Relaxed structures: NiSn with Zn on 5 of 10 Ni sites and In on 4 of 10 Sn sites

The cell and atoms relaxed within their starting symmetry. The learned potential PET-MAD chose the sites of any additives.

The crystal (In4Ni5Sn6Zn5), relaxed in r2SCAN:
20
Lattice="6.5139 0.0015 0.1834 0.0012 7.243 0.0027 -0.0418 -3.6188 8.0136" pbc="T T T"
Ni 0.012 0.023 0.018
Zn 3.28 3.623 0.111
Sn 5.72 2.431 0.81
Sn 2.124 1.219 0.989
Ni 1.293 3.613 1.644
Zn 4.573 0.016 1.753
Sn 0.501 6.024 2.255
Sn 3.383 4.827 2.647
Ni 2.583 -0.002 3.251
Zn 5.835 3.613 3.365
In 1.758 2.408 3.96
Sn 4.651 1.209 4.319
Zn 0.588 -0.028 4.776
Ni 3.89 3.641 4.914
In 3.034 -1.191 5.575
Sn 5.989 -2.428 5.929
Zn 1.939 3.65 6.478
Ni 5.19 -0.024 6.556
In 4.367 2.41 7.214
In 0.809 1.22 7.325
